Relaxed structures from a DFT study of HfO2 (P21/c); baddeleyite structure, axes a < b < c, β = 100°, in biaxial tension in (001)

They can include metastable forms, forms that only their symmetry keeps from distorting, and reference structures, such as a clean host or a free molecule. Many lattices were held, and may come from another functional.

The crystal (HfO2), relaxed in r2SCAN with its biaxial tensile strain held at 0.8% and its other strains free:
{"group": "P2_1/c", "cell": {"a": 5.149, "b": 5.222, "c": 5.248, "beta": 99.81}, "sites": [["Hf", "4e", 0.224, 0.5422, 0.2924], ["O", "4e", 0.0504, 0.2421, 0.5198], ["O", "4e", 0.4288, 0.6618, 0.6606]]}

The crystal (HfO2), relaxed in r2SCAN with its biaxial tensile strain held at 2% and its other strains free:
{"group": "P2_1/c", "cell": {"a": 5.211, "b": 5.284, "c": 5.201, "beta": 100.27}, "sites": [["Hf", "4e", 0.2753, 0.0427, 0.2071], ["O", "4e", 0.0711, 0.1589, 0.8356], ["O", "4e", 0.4523, 0.7421, 0.981]]}

The crystal (HfO2), relaxed in r2SCAN with its biaxial tensile strain held at 4% and its other strains free:
{"group": "P2_1/c", "cell": {"a": 5.313, "b": 5.387, "c": 5.142, "beta": 101.21}, "sites": [["Hf", "4e", 0.2259, 0.5441, 0.2935], ["O", "4e", 0.0429, 0.2421, 0.5192], ["O", "4e", 0.4302, 0.6561, 0.6683]]}

The crystal (HfO2), relaxed in r2SCAN with its biaxial tensile strain held at 5% and its other strains free:
{"group": "P2_1/c", "cell": {"a": 5.364, "b": 5.439, "c": 5.127, "beta": 101.83}, "sites": [["Hf", "4e", 0.2265, 0.5464, 0.2926], ["O", "4e", 0.0394, 0.2411, 0.5228], ["O", "4e", 0.4313, 0.6552, 0.6693]]}

The crystal (HfO2), relaxed in r2SCAN with its biaxial tensile strain held at 6% and its other strains free:
{"group": "P2_1/c", "cell": {"a": 5.415, "b": 5.491, "c": 5.142, "beta": 102.77}, "sites": [["Hf", "4e", 0.2279, 0.5522, 0.2888], ["O", "4e", 0.0333, 0.2381, 0.5338], ["O", "4e", 0.4338, 0.6565, 0.6676]]}

The crystal (HfO2), relaxed in r2SCAN with its biaxial tensile strain held at 5.5% and its other strains free:
{"group": "P2_1/c", "cell": {"a": 5.39, "b": 5.465, "c": 5.118, "beta": 102.12}, "sites": [["Hf", "4e", 0.2268, 0.5475, 0.2922], ["O", "4e", 0.0377, 0.2406, 0.5246], ["O", "4e", 0.4318, 0.655, 0.6698]]}

The crystal (HfO2), relaxed in r2SCAN with its biaxial tensile strain held at 5.71% and its other strains free:
{"group": "P2_1/c", "cell": {"a": 5.4, "b": 5.476, "c": 5.123, "beta": 102.33}, "sites": [["Hf", "4e", 0.2271, 0.549, 0.7912], ["O", "4e", 0.0363, 0.2399, 0.0273], ["O", "4e", 0.4324, 0.6554, 0.1692]]}

The crystal (HfO2), relaxed in PBEsol with its biaxial tensile strain held at 0.8% and its other strains free:
{"group": "P2_1/c", "cell": {"a": 5.137, "b": 5.219, "c": 5.231, "beta": 99.93}, "sites": [["Hf", "4e", 0.2233, 0.5431, 0.7923], ["O", "4e", 0.0509, 0.2418, 0.0188], ["O", "4e", 0.4283, 0.6598, 0.1625]]}

The crystal (HfO2), relaxed in PBEsol with its biaxial tensile strain held at 2% and its other strains free:
{"group": "P2_1/c", "cell": {"a": 5.198, "b": 5.281, "c": 5.185, "beta": 100.37}, "sites": [["Hf", "4e", 0.2758, 0.0434, 0.2072], ["O", "4e", 0.0714, 0.1574, 0.834], ["O", "4e", 0.4518, 0.742, 0.9816]]}

The crystal (HfO2), relaxed in PBEsol with its biaxial tensile strain held at 4% and its other strains free:
{"group": "P2_1/c", "cell": {"a": 5.3, "b": 5.385, "c": 5.126, "beta": 101.3}, "sites": [["Hf", "4e", 0.2254, 0.5448, 0.2932], ["O", "4e", 0.0433, 0.2419, 0.5187], ["O", "4e", 0.4301, 0.6551, 0.6697]]}

The crystal (HfO2), relaxed in PBEsol with its biaxial tensile strain held at 5% and its other strains free:
{"group": "P2_1/c", "cell": {"a": 5.351, "b": 5.437, "c": 5.108, "beta": 101.88}, "sites": [["Hf", "4e", 0.2262, 0.5469, 0.2924], ["O", "4e", 0.0399, 0.2412, 0.522], ["O", "4e", 0.4314, 0.6548, 0.6706]]}

The crystal (HfO2), relaxed in PBEsol with its biaxial tensile strain held at 6% and its other strains free:
{"group": "P2_1/c", "cell": {"a": 5.402, "b": 5.488, "c": 5.111, "beta": 102.65}, "sites": [["Hf", "4e", 0.2273, 0.5512, 0.7899], ["O", "4e", 0.0349, 0.2391, 0.03], ["O", "4e", 0.4334, 0.6556, 0.1696]]}

The crystal (HfO2), relaxed in RPBE with the lattice free:
{"group": "P2_1/c", "cell": {"a": 5.199, "b": 5.238, "c": 5.393, "beta": 99.74}, "sites": [["Hf", "4e", 0.2249, 0.5435, 0.2917], ["O", "4e", 0.0495, 0.2431, 0.5252], ["O", "4e", 0.4344, 0.6744, 0.6486]]}

The crystal (HfO2), relaxed in RPBE with its biaxial tensile strain held at 0.8% and its other strains free:
{"group": "P2_1/c", "cell": {"a": 5.241, "b": 5.28, "c": 5.364, "beta": 100.12}, "sites": [["Hf", "4e", 0.2252, 0.5445, 0.2919], ["O", "4e", 0.0475, 0.2428, 0.5247], ["O", "4e", 0.4341, 0.6718, 0.6513]]}

The crystal (HfO2), relaxed in RPBE with its biaxial tensile strain held at 2% and its other strains free:
{"group": "P2_1/c", "cell": {"a": 5.303, "b": 5.343, "c": 5.324, "beta": 100.71}, "sites": [["Hf", "4e", 0.2257, 0.5459, 0.2921], ["O", "4e", 0.0447, 0.2424, 0.5244], ["O", "4e", 0.4338, 0.668, 0.6553]]}

The crystal (HfO2), relaxed in RPBE with its biaxial tensile strain held at 1.4% and its other strains free:
{"group": "P2_1/c", "cell": {"a": 5.272, "b": 5.311, "c": 5.344, "beta": 100.41}, "sites": [["Hf", "4e", 0.2255, 0.5452, 0.7919], ["O", "4e", 0.0461, 0.2426, 0.0245], ["O", "4e", 0.4339, 0.6698, 0.1534]]}

The crystal (HfO2), relaxed in RPBE with its biaxial tensile strain held at 1.7% and its other strains free:
{"group": "P2_1/c", "cell": {"a": 5.288, "b": 5.327, "c": 5.334, "beta": 100.56}, "sites": [["Hf", "4e", 0.2256, 0.5455, 0.292], ["O", "4e", 0.0454, 0.2425, 0.5245], ["O", "4e", 0.4338, 0.6688, 0.6544]]}

The crystal (HfO2), relaxed in RPBE with its biaxial tensile strain held at 3% and its other strains free:
{"group": "P2_1/c", "cell": {"a": 5.355, "b": 5.395, "c": 5.301, "beta": 101.28}, "sites": [["Hf", "4e", 0.2264, 0.5482, 0.2912], ["O", "4e", 0.0413, 0.2416, 0.5272], ["O", "4e", 0.4342, 0.6659, 0.6573]]}

The crystal (HfO2), relaxed in RPBE with its biaxial tensile strain held at 2.5% and its other strains free:
{"group": "P2_1/c", "cell": {"a": 5.329, "b": 5.369, "c": 5.312, "beta": 100.99}, "sites": [["Hf", "4e", 0.226, 0.5469, 0.2918], ["O", "4e", 0.0431, 0.2421, 0.5253], ["O", "4e", 0.4339, 0.6668, 0.6565]]}

The crystal (HfO2), relaxed in RPBE with its biaxial tensile strain held at 3.5% and its other strains free:
{"group": "P2_1/c", "cell": {"a": 5.381, "b": 5.421, "c": 5.297, "beta": 101.61}, "sites": [["Hf", "4e", 0.2268, 0.55, 0.2903], ["O", "4e", 0.0392, 0.241, 0.5296], ["O", "4e", 0.4347, 0.6657, 0.6575]]}

The crystal (HfO2), relaxed in RPBE with its biaxial tensile strain held at 3.75% and its other strains free:
{"group": "P2_1/c", "cell": {"a": 5.394, "b": 5.434, "c": 5.309, "beta": 101.94}, "sites": [["Hf", "4e", 0.2274, 0.5523, 0.7885], ["O", "4e", 0.0369, 0.2399, 0.0341], ["O", "4e", 0.436, 0.6666, 0.1562]]}
